Relaxed structures: Rb2PdCl3I

In Rb2PdCl3I, a fraction x of the Cl atoms was replaced by Br. Every composition used one cell of 7 atoms with 3 of these sites, and the atoms and the lattice relaxed.

Rb2PdCl3I (Amm2), relaxed in PBEsol (GPAW):
{"group": "Amm2", "cell": {"a": 4.422, "b": 10.981, "c": 9.726}, "sites": [["Cl", "2b", 0.5, 0, 0.0127], ["Cl", "4e", 0.5, 0.2097, 0.2528], ["I", "2b", 0.5, 0, 0.5194], ["Pd", "2b", 0.5, 0, 0.2539], ["Rb", "4d", 0, 0.2266, 0.9987]]}

Rb2PdCl3I (Amm2), relaxed in LAK (VASP):
{"group": "Amm2", "cell": {"a": 4.415, "b": 11.287, "c": 9.696}, "sites": [["Cl", "2b", 0.5, 0, 0.0051], ["Cl", "4e", 0.5, 0.2092, 0.2537], ["I", "2b", 0.5, 0, 0.5278], ["Pd", "2b", 0.5, 0, 0.2561], ["Rb", "4d", 0, 0.2226, 0.9964]]}

Rb2PdBrCl2I (Amm2), relaxed in PBEsol (GPAW):
{"group": "Amm2", "cell": {"a": 4.493, "b": 11.266, "c": 9.553}, "sites": [["Br", "2b", 0.5, 0, 0.9963], ["Cl", "4e", 0.5, 0.2044, 0.2543], ["I", "2b", 0.5, 0, 0.527], ["Pd", "2b", 0.5, 0, 0.2552], ["Rb", "4d", 0, 0.2361, 0.0011]]}

Rb2PdBrCl2I (Amm2), relaxed in r2SCAN (VASP):
{"group": "Amm2", "cell": {"a": 4.523, "b": 11.479, "c": 9.671}, "sites": [["Br", "2b", 0.5, 0, 0.9972], ["Cl", "4e", 0.5, 0.2024, 0.2545], ["I", "2b", 0.5, 0, 0.5259], ["Pd", "2b", 0.5, 0, 0.2557], ["Rb", "4d", 0, 0.2353, 0.0007]]}

Rb2PdBrCl2I (Amm2), relaxed in LAK (VASP):
{"group": "Amm2", "cell": {"a": 4.487, "b": 11.598, "c": 9.487}, "sites": [["Br", "2b", 0.5, 0, 0.9869], ["Cl", "4e", 0.5, 0.2036, 0.255], ["I", "2b", 0.5, 0, 0.5369], ["Pd", "2b", 0.5, 0, 0.2569], ["Rb", "4d", 0, 0.233, 0.9993]]}

Rb2PdBr2ClI (Amm2), relaxed in PBEsol (GPAW):
{"group": "Amm2", "cell": {"a": 4.519, "b": 10.814, "c": 10.537}, "sites": [["Br", "4e", 0.5, 0.226, 0.2525], ["Cl", "2b", 0.5, 0, 0.0298], ["I", "2b", 0.5, 0, 0.4975], ["Pd", "2b", 0.5, 0, 0.2527], ["Rb", "4d", 0, 0.2259, 0.0021]]}

Rb2PdBr2ClI (Amm2), relaxed in r2SCAN (VASP):
{"group": "Amm2", "cell": {"a": 4.544, "b": 11.015, "c": 10.692}, "sites": [["Br", "4e", 0.5, 0.2237, 0.2526], ["Cl", "2b", 0.5, 0, 0.0312], ["I", "2b", 0.5, 0, 0.496], ["Pd", "2b", 0.5, 0, 0.2535], ["Rb", "4d", 0, 0.2251, 0.0016]]}

Rb2PdBr2ClI (Amm2), relaxed in LAK (VASP):
{"group": "Amm2", "cell": {"a": 4.488, "b": 11.06, "c": 10.679}, "sites": [["Br", "4e", 0.5, 0.2268, 0.2531], ["Cl", "2b", 0.5, 0, 0.0267], ["I", "2b", 0.5, 0, 0.5011], ["Pd", "2b", 0.5, 0, 0.255], ["Rb", "4d", 0, 0.2224, 0]]}

Rb2PdBr3I (Amm2), relaxed in PBEsol (GPAW):
{"group": "Amm2", "cell": {"a": 4.596, "b": 11.122, "c": 10.408}, "sites": [["Br", "2b", 0.5, 0, 0.0169], ["Br", "4e", 0.5, 0.2198, 0.254], ["I", "2b", 0.5, 0, 0.5035], ["Pd", "2b", 0.5, 0, 0.2544], ["Rb", "4d", 0, 0.2357, 0.0031]]}

Rb2PdBr3I (Amm2), relaxed in r2SCAN (VASP):
{"group": "Amm2", "cell": {"a": 4.617, "b": 11.344, "c": 10.55}, "sites": [["Br", "2b", 0.5, 0, 0.018], ["Br", "4e", 0.5, 0.2173, 0.2542], ["I", "2b", 0.5, 0, 0.5022], ["Pd", "2b", 0.5, 0, 0.255], ["Rb", "4d", 0, 0.235, 0.0028]]}

Rb2PdBr3I (Amm2), relaxed in LAK (VASP):
{"group": "Amm2", "cell": {"a": 4.569, "b": 11.398, "c": 10.492}, "sites": [["Br", "2b", 0.5, 0, 0.0119], ["Br", "4e", 0.5, 0.2202, 0.2546], ["I", "2b", 0.5, 0, 0.5083], ["Pd", "2b", 0.5, 0, 0.2558], ["Rb", "4d", 0, 0.2332, 0.002]]}
